Relaxed surfaces of MnNiO2 (R-3m)

Miller indices refer to the conventional cell with roughly a = 3.0 Å, c = 14.9 Å. A slab's termination, or an adsorbate's site, needn't be the most stable one. Unless it was free, the lattice is the bulk crystal's, which may come from another functional.

A (10-14) slab with O2H added as an adsorbate (1 H, 8 Mn, 8 Ni and 18 O atoms, net moment 1 μB), relaxed in r2SCAN+U with the first 8 atoms held:
35
Lattice="-6.1189 0 0 -3.0595 -6.066 0 0 0 20.803" pbc="T T F"
O -7.653 -4.503 5.914
O -4.593 -4.5 5.913
Mn -3.066 -0.007 5.921
Mn -0.007 -0.008 5.923
Ni -6.123 -3.017 6.002
Ni -3.064 -3.017 6
O -4.589 -1.558 5.968
O -1.53 -1.558 5.969
Mn -4.594 -4.552 8.07
Mn -7.652 -4.55 8.09
O -6.12 -2.978 8.058
O -3.065 -2.98 8.056
Ni -4.592 -1.504 8.078
Ni -1.534 -1.504 8.059
O -6.117 -0.038 8.106
O -3.068 -0.038 8.107
O -1.538 -1.462 10.131
Mn -6.119 -3.002 10.236
Mn -3.066 -3.003 10.233
O -4.592 -1.451 10.201
Ni -6.116 -0.015 10.206
Ni -3.069 -0.011 10.215
O -7.649 -4.595 10.34
O -4.592 -4.567 10.268
O -0.2 -0.106 12.249
Ni -4.566 -4.624 12.292
Mn -1.539 -1.518 12.323
O -2.869 -0.073 12.276
O -6.235 -2.909 12.388
O -2.976 -2.905 12.388
Ni -7.637 -4.523 12.466
Mn -4.601 -1.43 12.579
O -7.784 -4.918 14.328
O -4.688 -0.319 14.507
H -3.944 -0.393 15.116

A (10-14) slab (8 Mn, 8 Ni and 16 O atoms), relaxed in r2SCAN+U with the first 8 atoms held:
32
Lattice="-6.1189 0 0 -3.0595 -6.066 0 0 0 20.803" pbc="T T F"
O -7.653 -4.503 5.914
O -4.593 -4.5 5.913
Mn -3.066 -0.007 5.921
Mn -0.007 -0.008 5.923
Ni -6.123 -3.017 6.002
Ni -3.064 -3.017 6
O -4.589 -1.558 5.968
O -1.53 -1.558 5.969
Mn -7.653 -4.555 8.068
Mn -4.593 -4.555 8.069
O -6.122 -2.972 8.058
O -3.063 -2.971 8.058
Ni -4.592 -1.501 8.073
Ni -1.533 -1.501 8.073
O -6.122 -0.047 8.11
O -3.063 -0.047 8.109
Ni -6.122 -6.054 10.228
Ni -3.062 -6.054 10.229
O -7.652 -4.584 10.244
O -4.592 -4.585 10.245
Mn -6.122 -3.003 10.23
Mn -3.062 -3.002 10.231
O -4.592 -1.442 10.192
O -1.533 -1.442 10.193
O -6.121 -5.996 12.335
O -3.062 -5.995 12.336
Ni -7.652 -4.538 12.302
Ni -4.593 -4.54 12.302
O -6.121 -3.053 12.386
O -3.062 -3.053 12.388
Mn -4.595 -1.483 12.377
Mn -1.532 -1.482 12.374
